Relaxed crystal structures

CsLi3Ge4 (P-43m), relaxed in r2SCAN:
{"group": "P-43m", "cell": {"a": 6.408}, "sites": [["Cs", "1b", 0.5, 0.5, 0.5], ["Li", "3d", 0.5, 0, 0], ["Ge", "4e", 0.1406, 0.1406, 0.1406]]}

Cs4GeSi3 (P-43n), relaxed in r2SCAN:
{"group": "P-43n", "cell": {"a": 13.65}, "sites": [["Cs", "8e", 0.3318, 0.3318, 0.3318], ["Cs", "24i", 0.3384, 0.1414, 0.0655], ["Ge", "8e", 0.0664, 0.0664, 0.0664], ["Si", "24i", 0.0586, 0.3116, 0.4331]]}

Cs2MgGe4 (Imm2), relaxed in r2SCAN:
{"group": "Imm2", "cell": {"a": 7.538, "b": 12.429, "c": 6.15}, "sites": [["Mg", "2a", 0, 0, 0.5], ["Ge", "4c", 0.1842, 0, 0.1266], ["Ge", "4d", 0, 0.1105, 0.8726], ["Cs", "4d", 0, 0.3094, 0.3209]]}

Cs3RbGeSi3 (P-43n), relaxed in r2SCAN:
{"group": "P-43n", "cell": {"a": 13.54}, "sites": [["Rb", "8e", 0.3366, 0.3366, 0.3366], ["Cs", "24i", 0.3378, 0.1441, 0.065], ["Ge", "8e", 0.067, 0.067, 0.067], ["Si", "24i", 0.0613, 0.3119, 0.4344]]}

CsGe (I41/acd), relaxed in r2SCAN:
{"group": "I4_1/acd", "origin": 2, "cell": {"a": 11.541, "c": 18.753}, "sites": [["Cs", "16e", 0.25, 0.3923, 0], ["Cs", "16f", 0.3801, 0.6301, 0.125], ["Ge", "32g", 0.0587, 0.1552, 0.9233]]}

CsGe (I41/acd), relaxed in HSEsol:
{"group": "I4_1/acd", "origin": 2, "cell": {"a": 11.366, "c": 18.441}, "sites": [["Cs", "16e", 0.25, 0.3919, 0], ["Cs", "16f", 0.3799, 0.6299, 0.125], ["Ge", "32g", 0.0588, 0.1543, 0.9238]]}

Cs4SnGe8 (I4mm), relaxed in r2SCAN:
{"group": "I4mm", "cell": {"a": 10.474, "c": 9.162}, "sites": [["Sn", "2a", 0, 0, 0.267], ["Ge", "8c", 0.1399, 0.1399, 0.073], ["Ge", "8d", 0.177, 0, 0.8447], ["Cs", "8d", 0.309, 0, 0.4644]]}

Cs4SnGe8 (Cm), relaxed in r2SCAN:
{"group": "Cm", "cell": {"a": 13.932, "b": 10.325, "c": 9.039, "beta": 130.28}, "sites": [["Cs", "2a", 0, 0, 0], ["Cs", "2a", 0.4071, 0, 0.4533], ["Cs", "4b", 0.1811, 0.2063, 0.7103], ["Sn", "2a", 0.7491, 0, 0.0756], ["Ge", "2a", 0.6947, 0, 0.4767], ["Ge", "2a", 0.8728, 0, 0.4653], ["Ge", "4b", 0.0045, 0.3717, 0.1867], ["Ge", "4b", 0.0277, 0.3718, 0.926], ["Ge", "4b", 0.2182, 0.3049, 0.2844]]}

Cs4SnGe6Si2 (Cm), relaxed in r2SCANh:
{"group": "Cm", "cell": {"a": 14.076, "b": 10.268, "c": 8.98, "beta": 130.94}, "sites": [["Cs", "2a", 0, 0, 0], ["Cs", "2a", 0.4084, 0, 0.4349], ["Cs", "4b", 0.1834, 0.2062, 0.7025], ["Sn", "2a", 0.7466, 0, 0.0631], ["Ge", "2a", 0.6976, 0, 0.4682], ["Ge", "2a", 0.8741, 0, 0.4585], ["Si", "4b", 0.0129, 0.3792, 0.1767], ["Ge", "4b", 0.0268, 0.3715, 0.9136], ["Ge", "4b", 0.2184, 0.3051, 0.2759]]}

Cs4SnGe8 (P1), relaxed in r2SCAN:
{"group": "P1", "cell": {"a": 8.605, "b": 8.766, "c": 9.074, "alpha": 121.49, "beta": 119.75, "gamma": 72.9}, "sites": [["Cs", "1a", 0, 0, 0], ["Cs", "1a", 0.418, 0.41, 0.4446], ["Cs", "1a", 0.9742, 0.395, 0.6889], ["Cs", "1a", 0.4149, 0.9912, 0.7341], ["Sn", "1a", 0.3769, 0.6469, 0.1816], ["Ge", "1a", 0.6665, 0.3929, 0.1937], ["Ge", "1a", 0.4144, 0.6739, 0.9116], ["Ge", "1a", 0.6564, 0.4063, 0.9092], ["Ge", "1a", 0.5446, 0.9249, 0.2617], ["Ge", "1a", 0.9256, 0.5293, 0.2398], ["Ge", "1a", 0.7228, 0.7207, 0.4657], ["Ge", "1a", 0.8879, 0.8738, 0.4091], ["Ge", "1a", 0.7478, 0.7267, 0.0401]]}

Cs4SnGe8 (Pmn21), relaxed in r2SCAN:
{"group": "Pmn2_1", "cell": {"a": 10.278, "b": 9.027, "c": 10.586}, "sites": [["Cs", "2a", 0, 0.2132, 0.309], ["Cs", "2a", 0, 0.2591, 0.7164], ["Cs", "4b", 0.2938, 0.2519, 0.9902], ["Sn", "2a", 0, 0.5399, 0.0567], ["Ge", "2a", 0, -0.004, 0.0066], ["Ge", "2a", 0, 0.805, 0.1833], ["Ge", "4b", 0.1284, 0.8975, 0.8154], ["Ge", "4b", 0.1293, 0.6131, 0.8348], ["Ge", "4b", 0.1959, 0.7784, 0.0283]]}
